Relaxed surfaces of Ag3Sn2Te4 (C2/c)

Miller indices refer to the conventional cell with roughly a = 12.4 Å, b = 12.2 Å, c = 6.9 Å, beta = 93.2°. A slab's termination, or an adsorbate's site, needn't be the most stable one. Unless it was free, the lattice is the bulk crystal's, which may come from another functional.

A (010) slab (12 Ag, 8 Sn and 16 Te atoms), relaxed in RPBE:
36
Lattice="7.1177 0 0 0.7894 12.5893 0 0 0 23.8583" pbc="T T F"
Te 0.153 1.639 7.088
Te 4.195 10.95 7.088
Te 3.762 4.708 7.381
Te 0.586 7.881 7.381
Sn 6.731 4.557 7.613
Sn 4.735 8.033 7.613
Ag 2.859 2.006 7.704
Ag 1.489 10.584 7.704
Ag 5.338 0 8.377
Ag 2.174 6.295 9.349
Sn 0.661 1.662 10.203
Ag 4.407 4.455 10.208
Ag 7.059 8.134 10.208
Sn 3.687 10.927 10.203
Te 3.731 1.57 10.381
Te 7.735 11.019 10.381
Te 7.295 4.666 10.629
Te 4.171 7.924 10.629
Te 3.736 4.666 13.229
Te 0.612 7.924 13.229
Te 0.172 1.57 13.478
Te 4.176 11.019 13.478
Sn 4.22 1.662 13.656
Ag 0.848 4.455 13.65
Ag 3.5 8.134 13.65
Sn 7.246 10.927 13.656
Ag 5.733 6.295 14.509
Ag 1.779 0 15.481
Ag 6.418 2.006 16.155
Sn 3.172 4.557 16.246
Sn 1.176 8.033 16.246
Ag 5.048 10.584 16.155
Te 7.321 4.708 16.477
Te 4.145 7.881 16.477
Te 3.712 1.639 16.771
Te 7.754 10.95 16.771

A (010) slab with H added as an adsorbate (12 Ag, 1 H, 8 Sn and 16 Te atoms), relaxed in r2SCAN+rVV10 with the first 18 atoms held:
37
Lattice="6.7936 0 0 0.8184 12.2641 0 0 0 23.7402" pbc="T T F"
Te 0.22 1.533 5.87
Te 3.995 10.731 5.87
Te 3.594 4.484 6.112
Te 0.621 7.78 6.112
Sn 6.512 4.43 6.324
Sn 4.497 7.834 6.324
Ag 2.935 1.744 6.391
Ag 1.28 10.52 6.391
Ag 5.095 0 7.162
Ag 2.108 6.132 7.997
Sn 0.607 1.622 8.964
Ag 4.136 4.398 8.964
Ag 6.873 7.866 8.964
Sn 3.608 10.642 8.964
Te 3.598 1.57 9.15
Te 7.411 10.694 9.15
Te 6.968 4.575 9.319
Te 4.041 7.689 9.319
Te 3.472 4.678 11.939
Te 0.649 7.788 11.979
Te 6.777 1.608 12.105
Sn 3.749 1.67 12.182
Ag 3.433 7.843 12.232
Te 4.111 10.649 12.224
Sn 7.013 10.733 12.188
Ag 0.658 4.429 12.259
Ag 5.432 6.169 13.252
Ag 1.593 0.726 14.254
Ag 5.747 1.953 14.734
Ag 4.959 11.785 14.701
Sn 2.938 4.606 14.952
Sn 0.641 7.882 14.969
Te 6.806 4.533 15.102
Te 4.431 8.23 15.125
Te 0.766 10.887 15.1
Te 3.315 1.894 16.013
H 4.401 7.052 16.32

A (010) slab with H added as an adsorbate (12 Ag, 1 H, 8 Sn and 16 Te atoms), relaxed in r2SCAN+rVV10 with the first 18 atoms held:
37
Lattice="6.7936 0 0 0.8184 12.2641 0 0 0 23.7402" pbc="T T F"
Te 0.22 1.533 5.87
Te 3.995 10.731 5.87
Te 3.594 4.484 6.112
Te 0.621 7.78 6.112
Sn 6.512 4.43 6.324
Sn 4.497 7.834 6.324
Ag 2.935 1.744 6.391
Ag 1.28 10.52 6.391
Ag 5.095 0 7.162
Ag 2.108 6.132 7.997
Sn 0.607 1.622 8.964
Ag 4.136 4.398 8.964
Ag 6.873 7.866 8.964
Sn 3.608 10.642 8.964
Te 3.598 1.57 9.15
Te 7.411 10.694 9.15
Te 6.968 4.575 9.319
Te 4.041 7.689 9.319
Te 3.588 4.615 11.907
Te 0.162 1.61 12.079
Te 4.019 10.676 12.093
Sn 7.042 10.741 12.162
Sn 3.979 1.657 12.274
Te 0.688 7.673 12.253
Ag 3.68 7.807 12.261
Ag 0.881 4.408 12.559
Ag 5.493 5.983 13.461
Ag 2.403 12.134 14.008
Ag 6.229 1.665 14.838
Ag 4.838 10.537 14.779
Sn 1.368 8.302 14.933
Sn 2.972 4.365 14.976
Te 3.497 1.471 15.31
Te 6.876 4.322 15.329
Te 4.064 7.846 15.273
Te 7.412 10.869 15.71
H 7.266 7.217 15.933

A (010) slab with H added as an adsorbate (12 Ag, 1 H, 8 Sn and 16 Te atoms), relaxed in r2SCAN+rVV10 with the first 18 atoms held:
37
Lattice="6.7936 0 0 0.8184 12.2641 0 0 0 23.7402" pbc="T T F"
Te 0.22 1.533 5.87
Te 3.995 10.731 5.87
Te 3.594 4.484 6.112
Te 0.621 7.78 6.112
Sn 6.512 4.43 6.324
Sn 4.497 7.834 6.324
Ag 2.935 1.744 6.391
Ag 1.28 10.52 6.391
Ag 5.095 0 7.162
Ag 2.108 6.132 7.997
Sn 0.607 1.622 8.964
Ag 4.136 4.398 8.964
Ag 6.873 7.866 8.964
Sn 3.608 10.642 8.964
Te 3.598 1.57 9.15
Te 7.411 10.694 9.15
Te 6.968 4.575 9.319
Te 4.041 7.689 9.319
Te 3.484 4.685 11.947
Te 0.601 7.711 12.021
Te 6.846 1.646 12.082
Sn 3.829 1.702 12.227
Ag 3.424 7.789 12.179
Te 4.018 10.612 12.177
Ag 0.663 4.475 12.344
Sn 7 10.69 12.257
Ag 5.405 6.185 13.423
Ag 1.664 0.318 14.013
Ag 5.839 1.781 14.716
Ag 5.023 11.449 14.697
Sn 2.886 4.5 14.959
Sn 1.145 7.917 14.954
Te 4.205 8.238 15.12
Te 6.772 4.41 15.164
Te 0.8 10.79 15.349
Te 3.303 1.717 15.766
H 4.172 7.153 16.404

A (010) slab (12 Ag, 8 Sn and 16 Te atoms), relaxed in r2SCAN+rVV10 with the first 18 atoms held:
36
Lattice="6.7936 0 0 0.8184 12.2641 0 0 0 23.7402" pbc="T T F"
Te 0.22 1.533 5.87
Te 3.995 10.731 5.87
Te 3.594 4.484 6.112
Te 0.621 7.78 6.112
Sn 6.512 4.43 6.324
Sn 4.497 7.834 6.324
Ag 2.935 1.744 6.391
Ag 1.28 10.52 6.391
Ag 5.095 0 7.162
Ag 2.108 6.132 7.997
Sn 0.607 1.622 8.964
Ag 4.136 4.398 8.964
Ag 6.873 7.866 8.964
Sn 3.608 10.642 8.964
Te 3.598 1.57 9.15
Te 7.411 10.694 9.15
Te 6.968 4.575 9.319
Te 4.041 7.689 9.319
Te 3.506 4.594 11.834
Te 0.689 7.757 11.901
Te 6.893 1.51 12.12
Sn 3.856 1.617 12.184
Ag 0.698 4.326 12.172
Ag 3.478 7.953 12.221
Te 4.092 10.746 12.204
Sn 7.022 10.665 12.246
Ag 5.479 6.106 12.991
Ag 1.624 0.575 14.376
Ag 5.851 1.815 14.726
Sn 3.052 4.704 14.813
Ag 4.943 11.651 14.795
Sn 7.076 7.714 14.95
Te 6.918 4.51 14.976
Te 4.144 7.837 14.96
Te 7.512 10.784 15.185
Te 3.418 1.94 15.923

A (010) slab (12 Ag, 8 Sn and 16 Te atoms), relaxed in HSE06+D4 with the first 18 atoms held:
36
Lattice="6.7936 0 0 0.8184 12.2641 0 0 0 23.7402" pbc="T T F"
Te 0.22 1.533 5.87
Te 3.995 10.731 5.87
Te 3.594 4.484 6.112
Te 0.621 7.78 6.112
Sn 6.512 4.43 6.324
Sn 4.497 7.834 6.324
Ag 2.935 1.744 6.391
Ag 1.28 10.52 6.391
Ag 5.095 0 7.162
Ag 2.108 6.132 7.997
Sn 0.607 1.622 8.964
Ag 4.136 4.398 8.964
Ag 6.873 7.866 8.964
Sn 3.608 10.642 8.964
Te 3.598 1.57 9.15
Te 7.411 10.694 9.15
Te 6.968 4.575 9.319
Te 4.041 7.689 9.319
Te 3.564 4.541 11.906
Te 0.651 7.723 11.906
Te 0.194 1.538 12.031
Te 4.021 10.726 12.031
Sn 4.028 1.627 12.22
Ag 0.745 4.346 12.21
Ag 3.47 7.918 12.21
Sn 6.98 10.637 12.22
Ag 5.504 6.132 13.129
Ag 1.698 0 13.965
Ag 6.329 1.787 14.798
Ag 4.68 10.477 14.798
Sn 3.084 4.369 14.919
Sn 1.131 7.895 14.919
Te 6.959 4.5 15.051
Te 4.05 7.764 15.051
Te 3.622 1.479 15.271
Te 7.387 10.785 15.271
